Relaxed structures from a DFT study of interstitial H near the interface of Hf0.5Zr0.5O2/SiO2 on Si(001)

They can include metastable forms and reference structures, such as a clean host or a free molecule. Learned potentials proposed many of the starting structures, and made any amorphous part.

A periodic cell (H5Hf17O130Si122Zr16, charge -1), relaxed in r2SCAN:
290
Lattice="10.8885 0 0 0 10.8885 0 1.0861 -0.355 38.0228" pbc="T T T"
O 2.906 2.7 0.184
Si 4.079 3.834 0.275
Si 2.093 7.023 0.345
O 8.424 8.176 0.252
Si 9.584 9.319 0.318
Si 1.658 1.682 0.441
Si 4.184 9.38 0.419
Si 7.34 6.985 0.473
Si 7.591 1.801 0.586
Si 9.28 3.558 0.633
Si 0.342 8.129 1.55
Si 2.913 0.03 1.641
Si 5.743 2.783 1.651
Si 3.099 5.448 1.721
Si 5.724 8.172 1.72
Si 8.559 0.033 1.755
Si 8.408 5.385 1.8
Si 0.182 2.733 1.886
Si 4.352 1.373 2.987
Si 9.874 6.79 3.011
Si 1.615 9.509 3.019
Si 7.104 9.558 3.05
Si 1.637 4.145 3.082
Si 4.423 6.793 3.12
Si 9.854 1.292 3.237
Si 7.004 4.107 3.154
Si 5.702 0.014 4.394
Si 3.003 2.728 4.389
Si 2.997 8.172 4.399
Si 8.477 8.157 4.376
Si 8.414 2.71 4.46
Si 0.29 5.477 4.456
Si 5.718 5.461 4.538
Si 0.331 10.816 4.512
Si 1.675 1.362 5.802
Si 7.047 1.355 5.795
Si 4.322 4.075 5.812
Si 9.8 4.089 5.795
Si 1.643 6.834 5.797
Si 7.126 6.83 5.814
Si 4.355 9.535 5.779
Si 9.801 9.486 5.812
Si 8.426 -0.012 7.13
Si 0.277 2.717 7.147
Si 3.015 0.008 7.176
Si 5.698 2.72 7.153
Si 8.454 5.444 7.181
Si 2.977 5.46 7.152
Si 0.271 8.146 7.178
Si 5.728 8.182 7.154
Si 4.371 1.374 8.542
Si 9.776 1.353 8.495
Si 1.621 4.106 8.51
Si 7.057 4.075 8.515
Si 4.355 6.802 8.51
Si 1.627 9.521 8.516
Si 7.088 9.541 8.523
Si 9.803 6.801 8.557
Si 5.748 0.018 9.887
Si 11.112 -0.031 9.852
Si 8.402 2.698 9.871
Si 3.007 2.774 9.86
Si 5.703 5.436 9.883
Si 11.151 5.431 9.905
Si 3.004 8.171 9.875
Si 8.423 8.169 9.9
Si 1.61 1.373 11.101
Si 9.732 4.075 11.219
Si 1.634 6.812 11.238
Si 7.039 6.808 11.246
Si 4.401 9.534 11.216
Si 7.076 1.353 11.309
Si 4.367 4.098 11.297
Si 9.757 9.529 11.292
Si 3.013 0.077 12.431
Si 11.103 2.647 12.463
Si 8.382 5.449 12.603
Si 3.009 5.507 12.629
Si 5.721 8.178 12.647
Si 11.156 8.161 12.604
Si 8.374 -0.046 12.72
Si 5.724 2.721 12.686
Si 1.569 4.036 13.739
Si 1.708 9.6 13.774
Si 4.322 1.307 13.963
Si 9.819 1.32 13.961
Si 9.772 6.805 13.959
Si 7.049 4.116 14.065
Si 4.289 6.924 14.066
Si 7.037 9.476 14.174
Si 2.659 2.51 15.096
Si 10.976 5.175 15.106
Si 0.59 0.174 15.191
Si 8.758 2.959 15.233
Si 5.873 5.769 15.336
Si 3.312 8.773 15.261
Si 5.134 10.395 15.273
Si 8.271 7.842 15.476
O 1.605 1.377 15.628
O 9.885 4.072 15.708
O 7.092 6.758 15.791
H 0.883 5.805 16.181
O 3.069 3.323 16.439
O 8.2 2.187 16.561
O 11.228 10.242 16.59
H 5.42 -0.063 16.672
O 5.092 5.441 16.727
O 2.521 8.656 16.724
O 8.942 8.125 16.95
Si 1.309 9.364 17.577
O 6.488 3.611 17.856
Si 7.85 2.752 18.044
Si 2.587 3.387 17.987
O 10.031 5.93 17.976
O 1.065 3.991 18.085
Si 5.306 4.68 18.134
Si 9.795 7.52 18.206
O 11.244 8.244 18.247
O 9.221 3.498 18.53
O 2.659 1.909 18.609
O 3.827 4.221 18.651
Si 10.501 4.522 18.659
O 1.981 10.271 18.731
O 7.381 1.578 19.021
O 5.925 5.612 19.297
Si 2.055 0.772 19.577
O 8.987 7.765 19.612
O 11.43 1.267 19.916
O 6.597 10.133 20.001
O 10.735 4.802 20.221
Si 7.479 0.593 20.295
O 9.08 0.297 20.421
Si 6.353 5.255 20.825
O 2.915 0.611 20.924
Si 10.339 1.056 21.069
O 7.803 4.605 21.077
Si 9.178 8.047 21.21
Hf 5.954 8.865 21.357
O 5.259 4.212 21.452
O 6.339 6.736 21.503
O 10.375 9 21.516
O 7.051 1.24 21.698
O 3.229 5.797 21.676
Zr 9.706 4.515 21.838
O 9.989 2.453 21.884
O 4.095 8.281 21.873
O 7.847 8.648 22.032
O 9.31 6.652 22.076
O 2.839 3.175 22.191
Si 3.865 4.408 22.219
O 1.507 7.71 22.17
O 10.952 0.309 22.37
Si 2.982 7.223 22.388
O 5.343 10.338 22.62
Hf 3.133 1.084 22.846
Zr 11.526 9.252 23.138
O 11.277 4.838 23.165
O 2.524 9.999 23.31
Zr 7.568 6.698 23.357
Hf 6.54 0.898 23.602
O 4.876 2.008 23.63
O 1.543 1.852 23.744
O 6.434 5.074 23.817
O 3.803 4.654 23.87
O 8.831 4.912 23.945
Hf 10.387 1.579 23.981
O 8.368 2.017 24.025
O 5.843 7.679 24.05
O 3.31 7.249 24.059
Hf 1.821 3.858 24.206
Zr 4.38 9.25 24.174
O 11.436 7.846 24.7
O 10.568 -0.227 24.777
Zr 10.392 6.036 24.805
O 8.706 7.498 24.826
O 6.196 10.189 24.941
Hf 5.003 5.981 24.996
O 3.669 0.376 25.084
Zr 7.474 3.661 25.052
O 10.943 3.122 25.283
O 1.363 5.497 25.509
O 6.548 1.714 25.6
Zr 4.51 2.249 25.838
O 2.664 3.037 25.917
O 5.551 4.076 25.918
Hf 2.105 7.349 26.059
O 3.66 8.799 26.081
O 6.674 6.295 26.324
O 3.73 6.081 26.527
O 8.567 9.778 26.574
O 9.733 6.008 26.673
Zr 6.753 -0.24 26.843
Hf 8.254 7.613 26.835
Hf 10.464 10.477 26.836
O 1.396 0.817 26.87
O 1.198 9.142 26.909
O 7.957 3.775 26.955
Zr 2.946 10.493 26.967
O 9.869 1.511 27.101
Hf 0.854 2.746 27.204
O 4.675 0.844 27.394
O 6.5 8.776 27.631
Zr 6.439 4.928 27.912
O 1.84 6.895 28.088
O 9.882 7.935 28.112
O 7.247 1.157 28.242
O 2.216 3.718 28.34
O 10.334 3.961 28.296
O 4.866 3.586 28.362
Hf 8.828 2.532 28.486
Zr 3.275 5.46 28.517
O 7.927 6.229 28.606
Hf 9.859 5.887 28.866
O 5.153 6.356 28.892
O 2.673 9.752 28.935
O 10.531 10.355 28.904
Zr 11.629 8.529 29.064
Zr 5.556 1.88 29.271
O 11.709 1.868 29.379
O 7.228 3.506 29.47
Hf 5.785 8.259 29.471
O 5.409 10.456 29.685
O 3.664 1.504 29.93
O 10.977 6.95 30.208
Hf 2.243 2.96 30.282
O 9.18 1.895 30.359
O 2.751 5.066 30.36
Hf 3.603 10.365 30.548
O 7.304 8.154 30.601
Zr 10.808 0.498 30.66
O 4.349 8.444 30.843
O 9.405 4.71 30.877
O 11.659 9.39 30.958
O 5.755 2.523 31.303
Zr 7.807 3.286 31.521
O 1.86 0.896 31.687
O 0.915 3.719 31.654
O 3.38 3.349 32.123
Si 10.487 4.551 32.073
Si 7.616 8.383 32.172
O 9.758 0.066 32.332
O 6.934 4.882 32.316
Hf 11.097 7.933 32.29
O 2.211 7.336 32.358
O 9.101 7.915 32.447
Zr 2.473 5.277 32.493
O 4.346 5.977 32.511
O 7.321 9.937 32.53
Si 4.724 2.609 32.573
O 3.185 9.827 32.625
O 7.723 1.715 32.739
O 11.104 5.875 32.731
O 4.21 1.103 32.927
Hf 4.058 7.857 32.898
Si 8.318 0.249 33.03
Si 2.712 0.431 33.022
O 6.445 7.516 33.007
O 9.773 3.617 33.239
Si 6.593 5.895 33.526
O 5.361 3.265 33.919
O 11.303 8.877 34.047
O 1.989 0.644 34.425
O 7.974 5.86 34.385
O 2.417 5.23 34.501
H 5.58 5.681 34.543
O 8.321 0.131 34.665
O 3.671 7.547 34.843
Si 10.107 3.429 34.862
O 11.574 2.735 35.171
O 8.835 2.604 35.423
Si 2.009 1.823 35.544
O 3.517 2.446 35.47
Si 5.123 2.77 35.453
Si 2.64 6.471 35.499
O 9.616 7.525 35.511
Si 11.033 8.313 35.517
O 6.263 1.601 35.635
O 10.07 4.891 35.552
Si 8.947 6.076 35.616
Si 7.878 1.307 35.673
O 1.271 7.237 35.913
O 5.446 3.797 36.696
O 10.991 9.375 36.784
O 1.929 1.165 37.033
O 3.041 5.853 36.97
O 8.106 5.999 37.022
O 8.23 0.809 37.167
H 5.911 9.617 37.24
H 10.909 3.587 37.343
O 4.18 7.898 37.973

A periodic cell (H5Hf17O130Si122Zr16, charge -1), relaxed in r2SCAN:
290
Lattice="10.8885 0 0 0 10.8885 0 1.0861 -0.355 38.0228" pbc="T T T"
O 2.843 2.686 0.176
O 8.296 8.13 0.237
Si 4.011 3.821 0.317
Si 9.485 9.239 0.289
Si 1.57 1.696 0.408
Si 3.973 9.252 0.381
Si 1.84 6.923 0.479
Si 7.203 6.956 0.48
Si 7.498 1.779 0.567
Si 9.17 3.556 0.607
Si 2.786 -0.013 1.598
Si 8.467 -0.006 1.713
Si 5.655 2.74 1.67
Si 0.185 8.116 1.653
Si 5.58 8.14 1.709
Si 3.001 5.408 1.777
Si 8.287 5.36 1.8
Si 0.081 2.725 1.856
Si 4.241 1.32 2.969
Si 1.503 9.509 3.042
Si 6.99 9.533 3.02
Si 1.534 4.101 3.101
Si 4.324 6.765 3.147
Si 9.731 6.752 3.054
Si 9.757 1.267 3.204
Si 6.907 4.074 3.167
Si 5.604 -0.016 4.383
Si 2.903 2.68 4.39
Si 8.346 8.136 4.387
Si 2.896 8.158 4.407
Si 8.329 2.68 4.454
Si 0.188 5.444 4.467
Si 0.227 10.817 4.521
Si 5.627 5.434 4.552
Si 1.581 1.339 5.82
Si 6.955 1.328 5.785
Si 4.226 4.041 5.808
Si 9.709 4.056 5.804
Si 1.546 6.811 5.797
Si 7.025 6.805 5.835
Si 4.266 9.51 5.784
Si 9.698 9.466 5.805
Si 8.335 -0.031 7.129
Si 5.615 2.697 7.149
Si 2.889 5.436 7.148
Si 2.931 -0.016 7.183
Si 11.082 2.7 7.162
Si 8.371 5.422 7.187
Si 11.066 8.129 7.173
Si 5.635 8.161 7.166
Si 9.693 1.33 8.496
Si 4.294 1.353 8.543
Si 1.542 4.09 8.517
Si 6.976 4.052 8.515
Si 4.268 6.776 8.513
Si 1.545 9.496 8.516
Si 7.005 9.521 8.527
Si 9.724 6.781 8.559
Si 11.037 -0.048 9.85
Si 5.674 0.003 9.892
Si 8.328 2.681 9.872
Si 2.937 2.759 9.861
Si 5.628 5.418 9.881
Si 11.079 5.42 9.911
Si 2.927 8.151 9.876
Si 8.35 8.153 9.902
Si 1.542 1.355 11.097
Si 9.664 4.059 11.22
Si 1.566 6.799 11.245
Si 6.97 6.79 11.245
Si 4.331 9.512 11.216
Si 7.009 1.338 11.312
Si 4.3 4.082 11.298
Si 9.689 9.514 11.292
Si 2.948 0.062 12.428
Si 11.045 2.634 12.46
Si 8.32 5.437 12.601
Si 2.951 5.496 12.63
Si 5.662 8.164 12.65
Si 11.095 8.156 12.607
Si 8.316 -0.056 12.722
Si 5.664 2.71 12.686
Si 1.517 4.021 13.735
Si 1.651 9.59 13.782
Si 4.265 1.291 13.954
Si 9.77 1.306 13.961
Si 9.717 6.795 13.952
Si 6.995 4.103 14.066
Si 4.239 6.906 14.071
Si 6.987 9.463 14.175
Si 2.618 2.504 15.092
Si 10.928 5.169 15.094
Si 0.547 0.174 15.202
Si 8.717 2.953 15.224
Si 5.834 5.76 15.34
Si 3.268 8.76 15.254
Si 5.084 10.384 15.266
Si 8.231 7.833 15.479
O 1.557 1.384 15.639
O 9.837 4.071 15.704
O 7.052 6.751 15.795
H 0.838 5.803 16.166
O 3.063 3.319 16.426
O 8.176 2.184 16.56
O 11.199 10.248 16.609
H 5.361 -0.07 16.666
O 5.075 5.43 16.744
O 2.49 8.651 16.725
O 8.913 8.107 16.954
Si 1.288 9.364 17.581
O 6.492 3.612 17.885
Si 7.855 2.751 18.045
Si 2.592 3.38 17.976
O 10.023 5.922 17.982
O 1.069 3.983 18.075
Si 5.304 4.678 18.149
Si 9.781 7.513 18.205
O 11.225 8.242 18.25
O 9.232 3.487 18.53
O 2.671 1.896 18.587
O 3.826 4.207 18.659
Si 10.508 4.515 18.652
O 1.972 10.262 18.738
O 7.403 1.566 19.018
O 5.925 5.617 19.31
Si 2.074 0.769 19.567
O 8.992 7.761 19.624
O 0.572 1.283 19.926
O 6.643 10.126 20.005
O 10.759 4.796 20.213
Si 7.518 0.592 20.291
O 9.118 0.301 20.426
Si 6.395 5.259 20.825
O 2.947 0.613 20.909
Si 10.373 1.062 21.078
O 7.849 4.612 21.067
Si 9.221 8.051 21.214
Hf 6.006 8.861 21.359
O 5.314 4.209 21.465
O 6.392 6.737 21.509
O 10.427 8.998 21.508
O 7.094 1.249 21.691
O 3.286 5.797 21.689
Zr 9.748 4.517 21.836
O 10.031 2.458 21.896
O 4.147 8.284 21.888
O 7.896 8.653 22.047
O 9.362 6.657 22.085
O 2.89 3.178 22.193
Si 3.92 4.406 22.228
O 1.559 7.707 22.178
O 10.985 0.311 22.378
Si 3.035 7.223 22.397
O 5.39 10.345 22.613
Hf 3.185 1.084 22.827
Zr 0.69 9.258 23.134
O 11.331 4.837 23.161
O 2.574 10.005 23.303
Zr 7.621 6.706 23.366
Hf 6.597 0.903 23.591
O 4.929 2.013 23.618
O 1.603 1.849 23.744
O 6.488 5.077 23.821
O 3.86 4.645 23.882
Hf 10.446 1.582 23.994
O 8.428 2.019 24.027
O 8.886 4.923 23.951
O 3.366 7.247 24.067
O 5.896 7.683 24.055
Hf 1.87 3.859 24.206
Zr 4.437 9.253 24.167
O 11.501 7.865 24.705
O 10.637 -0.223 24.791
Zr 10.46 6.058 24.786
O 8.766 7.517 24.826
O 6.263 10.197 24.926
Zr 7.534 3.669 25.048
Hf 5.059 5.983 25.004
O 3.731 0.378 25.076
O 11.014 3.124 25.29
O 1.428 5.511 25.497
O 6.604 1.725 25.587
Zr 4.568 2.262 25.806
O 2.721 3.051 25.936
O 5.611 4.082 25.933
Hf 2.172 7.355 26.063
O 3.726 8.806 26.076
O 6.746 6.308 26.32
O 3.8 6.092 26.542
O 8.634 9.795 26.582
O 9.818 6.035 26.658
Zr 6.821 -0.218 26.825
Hf 8.326 7.629 26.835
Hf 10.537 10.477 26.847
O 1.468 0.827 26.889
O 8.026 3.787 26.946
O 1.277 9.156 26.913
Zr 3.024 10.511 26.956
O 9.949 1.514 27.099
Hf 0.943 2.763 27.212
O 4.735 0.889 27.385
O 6.537 8.803 27.594
Zr 6.519 4.958 27.917
O 1.919 6.914 28.094
O 9.971 7.966 28.101
O 7.317 1.178 28.23
O 10.412 3.97 28.259
O 4.939 3.645 28.413
O 2.273 3.786 28.372
Hf 8.903 2.549 28.458
Zr 3.37 5.501 28.554
O 8.036 6.222 28.585
Hf 9.969 5.904 28.835
O 5.248 6.407 28.893
O 2.762 9.77 28.927
O 10.62 10.379 28.926
Zr 0.833 8.553 29.063
Zr 5.644 1.918 29.272
O 0.925 1.91 29.401
Hf 5.82 8.333 29.447
O 7.315 3.516 29.46
O 5.465 10.5 29.671
O 3.763 1.541 29.943
O 11.095 6.961 30.187
O 9.269 1.92 30.344
Hf 2.37 2.995 30.288
O 2.955 5.096 30.425
O 7.43 8.221 30.441
Hf 3.662 10.389 30.55
Zr 10.911 0.534 30.667
O 9.553 4.727 30.798
O 4.423 8.494 30.874
O 0.903 9.411 30.973
O 5.854 2.575 31.323
Zr 7.932 3.304 31.493
O 1.984 0.944 31.662
O 1.051 3.74 31.699
Si 10.586 4.561 32.026
Si 7.754 8.46 32.007
O 3.505 3.4 32.154
O 7.097 5.003 32.163
O 2.412 7.251 32.301
O 9.216 7.922 32.294
Hf 11.216 7.919 32.271
O 7.5 10.022 32.326
O 9.911 0.189 32.391
Si 4.847 2.655 32.609
Zr 2.526 5.23 32.598
O 7.803 1.757 32.724
O 11.212 5.867 32.715
O 3.255 9.902 32.664
O 6.547 7.67 32.839
Si 8.42 0.297 33.001
Si 2.794 0.522 33.034
O 4.308 1.163 32.983
O 4.781 6.011 33.049
Hf 4.08 8.007 33.033
O 9.778 3.624 33.127
Si 6.424 6.023 33.197
O 5.45 3.37 33.948
O 11.261 8.794 34.028
O 1.982 0.776 34.375
O 2.45 5.208 34.499
O 8.244 0.075 34.615
O 7.316 5.923 34.562
Si 10.018 3.432 34.784
O 3.457 7.813 34.815
O 11.532 2.858 35.123
O 8.821 2.504 35.317
O 3.506 2.548 35.432
O 9.706 4.89 35.377
O 9.474 7.435 35.372
Si 1.982 1.948 35.508
Si 5.126 2.827 35.468
Si 8.608 6.087 35.547
Si 10.986 8.118 35.472
Si 7.819 1.258 35.629
O 6.213 1.596 35.589
Si 2.828 6.383 35.64
H 4.274 5.985 35.813
O 1.254 7.077 35.765
O 10.923 9.192 36.745
O 5.461 3.776 36.754
O 1.866 1.257 36.975
O 7.934 6.002 37.031
O 8.155 0.796 37.134
O 2.516 5.71 37.218
H 5.674 9.439 37.164
H 10.746 3.613 37.301
O 3.945 7.766 37.999

A periodic cell (H5Hf17O130Si122Zr16, net moment 1 μB), relaxed in r2SCAN:
290
Lattice="10.8885 0 0 0 10.8885 0 1.0861 -0.355 38.0228" pbc="T T T"
O 2.843 2.709 0.195
Si 4.024 3.832 0.262
O 8.312 8.094 0.268
Si 9.461 9.241 0.267
Si 1.578 1.703 0.395
Si 1.988 7.002 0.352
Si 4.097 9.351 0.38
Si 7.521 1.779 0.54
Si 7.198 6.938 0.494
Si 9.191 3.563 0.592
Si 2.826 0.019 1.601
Si 5.676 2.756 1.647
Si 0.244 8.116 1.561
Si 8.479 0.003 1.724
Si 3.024 5.435 1.729
Si 5.622 8.173 1.74
Si 8.312 5.353 1.809
Si 0.095 2.736 1.858
Si 4.269 1.35 2.961
Si 9.783 6.767 3.002
Si 1.532 9.508 2.998
Si 7.028 9.548 3.039
Si 1.559 4.127 3.066
Si 4.336 6.783 3.126
Si 9.777 1.275 3.201
Si 6.923 4.075 3.16
Si 5.626 0.006 4.389
Si 2.93 2.709 4.383
Si 8.399 8.143 4.379
Si 2.91 8.169 4.4
Si 8.345 2.685 4.459
Si 5.64 5.443 4.539
Si 0.213 5.46 4.452
Si 0.255 10.813 4.501
Si 1.603 1.349 5.795
Si 6.976 1.338 5.792
Si 4.248 4.057 5.807
Si 9.731 4.069 5.788
Si 1.565 6.82 5.79
Si 7.052 6.812 5.81
Si 4.284 9.523 5.771
Si 9.732 9.475 5.802
Si 8.359 -0.027 7.132
Si 2.949 -0.003 7.177
Si 0.213 2.705 7.151
Si 5.633 2.708 7.156
Si 2.908 5.447 7.152
Si 8.389 5.43 7.181
Si 11.09 8.136 7.179
Si 5.66 8.17 7.154
Si 9.713 1.34 8.492
Si 4.31 1.36 8.541
Si 1.559 4.093 8.51
Si 6.996 4.062 8.514
Si 4.292 6.788 8.506
Si 1.567 9.507 8.513
Si 7.024 9.524 8.522
Si 9.739 6.788 8.554
Si 5.691 0.006 9.893
Si 11.054 -0.041 9.853
Si 8.346 2.687 9.877
Si 2.951 2.764 9.865
Si 5.646 5.426 9.886
Si 11.094 5.423 9.91
Si 2.948 8.16 9.878
Si 8.364 8.156 9.906
Si 1.558 1.359 11.1
Si 9.68 4.065 11.222
Si 1.583 6.802 11.239
Si 6.986 6.795 11.25
Si 4.35 9.516 11.219
Si 7.024 1.341 11.312
Si 4.315 4.086 11.299
Si 9.704 9.518 11.291
Si 2.963 0.066 12.436
Si 11.058 2.636 12.47
Si 8.334 5.438 12.614
Si 2.963 5.5 12.635
Si 11.108 8.155 12.609
Si 8.328 -0.056 12.727
Si 5.677 2.713 12.692
Si 5.677 8.166 12.661
Si 1.528 4.027 13.739
Si 1.665 9.588 13.778
Si 4.277 1.295 13.961
Si 9.78 1.306 13.963
Si 9.731 6.797 13.96
Si 7.007 4.102 14.072
Si 4.248 6.908 14.076
Si 6.999 9.465 14.183
Si 2.625 2.508 15.105
Si 10.941 5.169 15.111
Si 0.555 0.166 15.207
Si 8.724 2.946 15.242
Si 3.275 8.762 15.265
Si 5.096 10.389 15.277
Si 5.839 5.755 15.357
Si 8.245 7.833 15.496
O 1.564 1.378 15.624
O 9.847 4.066 15.694
O 7.061 6.75 15.781
H 0.852 5.803 16.18
O 3.056 3.322 16.434
O 8.18 2.172 16.565
O 11.206 10.234 16.6
H 5.38 -0.064 16.673
O 2.491 8.644 16.722
O 5.082 5.429 16.753
O 8.92 8.102 16.964
Si 1.29 9.356 17.591
O 6.485 3.594 17.866
Si 2.585 3.377 17.992
O 10.025 5.914 17.978
Si 7.85 2.737 18.059
O 1.062 3.981 18.077
Si 5.308 4.666 18.162
Si 9.784 7.501 18.225
O 11.228 8.232 18.249
O 9.226 3.484 18.521
O 2.664 1.89 18.587
O 3.825 4.204 18.66
Si 10.503 4.509 18.67
O 1.978 10.261 18.73
O 7.395 1.554 19.026
O 5.938 5.595 19.317
Si 2.071 0.763 19.579
O 8.992 7.748 19.634
O 11.454 1.267 19.925
O 6.636 10.111 20.013
O 10.751 4.789 20.224
Si 7.51 0.576 20.305
O 9.113 0.291 20.426
Si 6.395 5.241 20.843
O 2.947 0.6 20.912
Si 10.369 1.048 21.085
O 7.847 4.588 21.073
Si 9.214 8.037 21.231
Hf 5.997 8.847 21.376
O 5.307 4.194 21.472
O 6.391 6.721 21.518
O 10.422 8.983 21.513
O 7.087 1.232 21.704
O 3.277 5.778 21.699
O 10.028 2.444 21.899
Zr 9.742 4.502 21.86
O 4.14 8.262 21.887
O 9.352 6.641 22.095
O 7.891 8.641 22.06
O 2.886 3.157 22.198
Si 3.913 4.388 22.24
O 1.553 7.69 22.187
O 10.988 0.297 22.38
Si 3.029 7.205 22.407
O 5.382 10.326 22.629
Hf 3.179 1.065 22.838
Zr 0.685 9.24 23.144
O 11.325 4.817 23.173
O 2.571 9.987 23.31
Zr 7.614 6.692 23.385
Hf 6.591 0.881 23.609
O 4.917 1.986 23.633
O 1.6 1.831 23.758
O 6.482 5.06 23.837
O 3.854 4.626 23.892
Hf 10.441 1.567 24.002
O 8.422 2 24.036
O 8.88 4.901 23.958
O 3.359 7.232 24.077
O 5.888 7.664 24.067
Hf 1.865 3.842 24.223
Zr 4.427 9.237 24.189
O 11.489 7.846 24.715
Zr 10.449 6.034 24.808
O 10.633 10.648 24.789
O 8.754 7.487 24.851
O 6.256 10.174 24.944
Hf 5.052 5.963 25.02
O 3.721 0.349 25.101
Zr 7.52 3.646 25.063
O 11.008 3.106 25.301
O 1.422 5.492 25.508
O 6.594 1.705 25.597
Zr 4.557 2.234 25.819
O 5.596 4.059 25.948
O 2.713 3.034 25.955
Hf 2.162 7.337 26.07
O 3.72 8.784 26.095
O 6.728 6.286 26.347
O 3.791 6.072 26.556
O 8.632 9.756 26.594
O 9.81 6.005 26.679
Hf 10.531 10.462 26.844
Zr 6.82 10.624 26.846
O 1.47 0.803 26.91
Hf 8.314 7.594 26.866
O 1.269 9.135 26.928
O 8.006 3.764 26.961
Zr 3.024 10.482 26.993
O 9.937 1.495 27.091
Hf 0.934 2.74 27.229
O 4.725 0.868 27.404
O 6.537 8.776 27.643
Zr 6.5 4.936 27.945
O 1.898 6.884 28.094
O 9.952 7.922 28.137
O 7.302 1.139 28.242
O 10.393 3.94 28.274
O 4.915 3.626 28.445
O 2.253 3.773 28.396
Hf 8.882 2.521 28.452
Zr 3.357 5.484 28.553
O 8.028 6.173 28.609
Hf 9.963 5.87 28.864
O 5.224 6.399 28.927
O 10.606 10.357 28.909
O 2.789 9.693 28.965
Zr 11.707 8.528 29.061
Zr 5.617 1.871 29.276
O 0.906 1.892 29.398
O 7.296 3.478 29.471
Hf 5.805 8.322 29.509
O 5.438 10.462 29.694
O 3.734 1.497 29.963
O 11.115 6.93 30.209
O 9.246 1.888 30.346
Hf 2.35 2.968 30.303
O 2.93 5.115 30.44
O 7.445 8.185 30.443
Hf 3.641 10.349 30.609
Zr 10.887 0.514 30.659
O 9.545 4.701 30.829
O 11.753 9.404 30.951
O 4.501 8.507 31.05
O 5.856 2.472 31.327
Zr 7.927 3.245 31.491
O 1.909 0.966 31.666
O 1.059 3.744 31.71
Si 10.592 4.55 32.047
Si 7.791 8.403 32.012
O 3.526 3.41 32.131
O 7.06 4.92 32.178
Hf 11.259 7.898 32.248
O 9.25 7.856 32.287
O 7.562 9.967 32.33
O 9.941 0.184 32.42
O 2.399 7.277 32.379
Zr 2.568 5.296 32.544
Si 4.812 2.575 32.578
O 11.223 5.851 32.743
O 3.022 9.832 32.657
O 7.816 1.72 32.754
O 6.607 7.58 32.836
O 4.216 1.097 32.93
Si 8.443 0.257 33.01
Si 2.693 0.472 33.031
O 4.76 6.014 33.109
O 9.784 3.613 33.156
Si 6.4 5.964 33.187
Hf 4.208 8.106 33.204
O 5.429 3.27 33.926
O 11.206 8.732 34.062
H 5.111 9.459 34.114
O 1.907 0.775 34.384
O 2.392 5.141 34.525
O 8.277 0.051 34.634
O 7.202 5.808 34.611
Si 9.991 3.437 34.801
O 3.355 7.571 34.954
O 11.502 2.872 35.189
O 8.801 2.506 35.357
Si 5.11 2.768 35.443
O 9.649 4.899 35.401
O 9.245 7.465 35.375
Si 1.95 1.939 35.506
O 3.488 2.504 35.451
Si 2.395 6.406 35.522
Si 10.752 8.117 35.457
Si 7.822 1.232 35.625
O 6.215 1.572 35.649
Si 8.494 6.043 35.557
O 11.782 6.94 35.873
O 5.419 3.791 36.7
O 10.804 9.206 36.716
O 1.852 1.251 36.991
O 2.824 5.83 37.01
O 8.175 0.764 37.139
O 7.874 5.967 37.076
H 5.829 9.563 37.195
H 10.789 3.657 37.308
O 4.099 7.849 37.98
